Relaxed structures: monolayer BiOBr on TaN(110)

The learned potential PET-MAD placed the sheet on the contact. DFT then relaxed the sheet and the contact's outer planes.

The sheet on a slab of the contact (Bi16Br16N63O16Ta63), relaxed in r2SCAN+rVV10:
174
Lattice="7.7969 0 0 0 15.5939 0 0 0 31.9713" pbc="T T F"
N 3.899 0 6.988
N 6.497 1.733 6.988
N 1.3 3.465 6.988
N 3.899 5.198 6.988
N 6.497 6.931 6.988
N 1.3 8.663 6.988
N 3.899 10.396 6.988
N 6.497 12.129 6.988
N 1.3 13.861 6.988
Ta 0 0 7.097
Ta 2.599 1.733 7.097
Ta 5.198 3.465 7.097
Ta 0 5.198 7.097
Ta 2.599 6.931 7.097
Ta 5.198 8.663 7.097
Ta 0 10.396 7.097
Ta 2.599 12.129 7.097
Ta 5.198 13.861 7.097
N 1.3 0.866 8.457
Ta 5.198 0.866 8.47
Ta 0 2.599 8.47
N 3.899 2.599 8.457
Ta 2.599 4.332 8.47
N 6.497 4.332 8.457
N 1.3 6.064 8.457
Ta 5.198 6.064 8.47
Ta 0 7.797 8.47
N 3.899 7.797 8.457
Ta 2.599 9.53 8.47
N 6.497 9.53 8.457
N 1.3 11.262 8.457
Ta 5.198 11.262 8.47
Ta 0 12.995 8.47
N 3.899 12.995 8.457
Ta 2.599 14.728 8.47
N 6.497 14.728 8.457
Ta 0 0 9.969
Ta 2.599 1.733 9.969
Ta 5.198 3.465 9.969
Ta 0 5.198 9.969
Ta 2.599 6.931 9.969
Ta 5.198 8.663 9.969
Ta 0 10.396 9.969
Ta 2.599 12.129 9.969
Ta 5.198 13.861 9.969
N 3.899 0 10.15
N 6.497 1.733 10.15
N 1.3 3.465 10.15
N 3.899 5.198 10.15
N 6.497 6.931 10.15
N 1.3 8.663 10.15
N 3.899 10.396 10.15
N 6.497 12.129 10.15
N 1.3 13.861 10.15
N 1.3 0.866 11.487
N 3.899 2.599 11.487
N 6.497 4.332 11.487
N 1.3 6.064 11.487
N 3.899 7.797 11.487
N 6.497 9.53 11.487
N 1.3 11.262 11.487
N 3.899 12.995 11.487
N 6.497 14.728 11.487
Ta 5.198 0.866 11.779
Ta 0 2.599 11.779
Ta 2.599 4.332 11.779
Ta 5.198 6.064 11.779
Ta 0 7.797 11.779
Ta 2.599 9.53 11.779
Ta 5.198 11.262 11.779
Ta 0 12.995 11.779
Ta 2.599 14.728 11.779
Ta 0 0 13.07
Ta 2.599 1.733 13.07
Ta 5.198 3.465 13.07
Ta 0 5.198 13.07
Ta 2.599 6.931 13.07
Ta 5.198 8.663 13.07
Ta 0 10.396 13.07
Ta 2.599 12.129 13.07
Ta 5.198 13.861 13.07
N 3.899 0 13.357
N 6.497 1.733 13.357
N 1.3 3.465 13.357
N 3.899 5.198 13.357
N 6.497 6.931 13.357
N 1.3 8.663 13.357
N 3.899 10.396 13.357
N 6.497 12.129 13.357
N 1.3 13.861 13.357
N 1.318 0.895 14.724
N 3.899 2.596 14.733
N 6.47 4.274 14.659
N 1.289 6.089 14.725
N 3.936 7.821 14.742
N 6.434 9.564 14.689
N 3.962 12.957 14.657
N 6.478 14.725 14.687
N 1.28 11.221 14.794
Ta 2.619 9.495 14.93
Ta 0.045 13.06 14.944
Ta 5.146 0.832 15.005
Ta 7.795 2.617 15.028
Ta 2.679 4.372 15.019
Ta 5.204 6.042 14.972
Ta 7.732 7.88 14.989
Ta 2.641 14.714 14.973
Ta 5.242 11.245 15.062
N 6.523 1.68 16.19
N 1.315 3.492 16.189
Ta 7.712 5.29 16.153
N 3.888 10.376 16.211
N 6.555 12.162 16.241
Ta 2.557 12.287 16.191
Ta 0.092 15.453 16.23
Ta 5.147 3.545 16.323
N 1.344 8.662 16.252
Ta 7.704 10.308 16.346
Ta 5.084 14.028 16.257
Ta 2.695 1.669 16.355
Ta 2.799 6.801 16.351
Ta 5.327 8.551 16.37
N 6.519 6.901 16.486
N 1.312 13.879 16.481
N 3.863 0.048 16.563
N 3.971 5.158 16.579
Br 1.216 5.784 18.271
Br 1.634 11.176 18.366
Br 6.366 9.807 18.491
Br 6.481 14.707 18.465
Br 5.907 3.189 18.833
Br 2.387 2.346 18.895
Bi 3.443 8.019 18.872
Br 2.479 14.428 19.443
Br 6.307 6.655 19.734
Bi 4.029 5.4 20.622
Bi 0.493 0.784 21.061
Bi 4.343 0.858 21.053
Bi 0.347 4.681 21.139
Bi 0.503 8.595 21.149
Bi 4.343 12.479 21.133
Bi 0.485 12.589 21.074
O 0.464 10.66 22.146
O 6.318 0.739 22.179
O 2.401 0.804 22.184
O 0.44 2.662 22.206
O 2.305 4.706 22.242
O 0.509 6.629 22.22
O 2.39 12.523 22.19
O 6.324 12.593 22.188
O 4.36 14.433 22.23
O 4.363 2.626 22.301
O 0.473 14.477 22.259
O 6.405 4.681 22.374
O 4.294 6.611 22.387
O 2.233 8.62 22.431
O 6.512 8.635 22.359
O 4.362 10.717 22.359
Bi 6.246 2.81 23.522
Bi 2.472 2.856 23.485
Bi 6.204 6.687 23.462
Bi 2.468 10.482 23.534
Bi 6.291 10.476 23.493
Bi 2.396 6.703 23.553
Bi 2.42 14.472 23.593
Bi 6.294 14.471 23.56
Br 4.33 0.735 25.122
Br 0.494 0.754 25.064
Br 0.472 4.637 25.137
Br 4.372 8.684 25.125
Br 0.48 12.595 25.051
Br 4.345 12.617 25.142
Br 4.373 4.584 25.153
Br 0.45 8.676 25.24
